Relaxed point defects in Mn11Si11Al7CaCdAsO48 (P1)

Each is one defect in a periodic cell, named by the atoms that it adds and removes. Nearby atoms may have rearranged, and its site needn't be the most stable one. Unless it was free, the lattice is the bulk crystal's, which may come from another functional.

One O vacancy (Al7AsCaCdMn11O47Si11, net moment 5 μB), relaxed in r2SCAN+U:
79
Lattice="3.2759 4.786 8.2858 -3.4517 9.57 -0.0062 -10.3557 14.3621 8.2868" pbc="T T T"
Al -1.724 4.764 0.006
O -4.459 11.101 1.19
O -2.978 8.68 1.831
Si -2.599 7.128 2.126
Mn -4.398 9.941 3.023
As -0.82 3.985 3.18
O -3.616 6.506 3.264
O -6.032 13.467 3.398
O -2.351 10.205 4.053
O -0.573 5.347 4.294
O -4.222 8.677 4.797
O -5.305 11.38 4.97
O -1.674 7.718 5.059
Si -2.653 9.026 5.169
Cd -6.103 14.947 5.162
O -2.812 12.199 5.647
O -7.369 12.941 5.689
O -8.193 15.76 5.715
O 0.809 7.069 5.792
Mn -6.041 9.589 6.209
Si -4.35 11.973 6.172
Mn -2.696 14.363 6.277
O -2.365 9.487 6.726
O -4.719 13.492 6.679
O 0.481 9.66 6.753
Mn -0.94 7.771 7.205
Si -7.747 12.496 7.228
Si -7.718 16.186 7.233
O -4.574 10.859 7.35
O -6.127 15.756 7.296
Mn -0.873 11.388 7.371
O -10.961 17.825 7.391
O -8.026 17.778 7.509
O -10.9 20.491 7.623
O -1.942 13.196 8.122
O -3.656 15.408 8.234
Mn 3.257 4.801 8.283
Al -3.508 9.583 8.259
Al -5.248 14.348 8.291
O -6.829 13.275 8.351
O -8.555 15.446 8.399
O 0.382 8.19 8.972
O -2.437 10.918 9.032
O 0.439 10.854 9.17
O -5.942 17.837 9.19
Si -2.791 12.501 9.317
O -4.376 12.965 9.311
Ca -9.484 17.359 9.258
Si -2.791 16.191 9.391
Mn -9.572 20.964 9.361
O -10.991 19.057 9.847
O -8.125 19.293 9.801
O -5.805 15.193 9.915
Mn -7.837 14.319 10.234
Mn -4.492 19.112 10.341
Si -6.184 16.727 10.372
O -7.768 16.535 10.829
O -11.353 21.658 10.774
O -2.386 12.938 10.861
O -3.235 15.7 10.9
Mn -4.453 13.771 11.399
Si -7.894 19.717 11.378
O -8.853 21.046 11.493
O -5.248 17.334 11.576
O -6.333 20.005 11.8
O -9.951 23.402 12.325
Al -3.66 16.719 12.436
O -8.31 18.514 12.409
Al -5.373 21.517 12.429
Al -10.443 21.566 12.421
Al -11.987 26.251 12.534
O -4.561 15.224 13.164
O -6.96 22.218 13.265
Mn -6.173 18.604 13.533
Si -9.587 24.496 13.496
O -10.527 25.838 13.457
Si -7.941 21.569 14.425
O -7.577 20.006 14.702
O -6.056 17.631 15.537
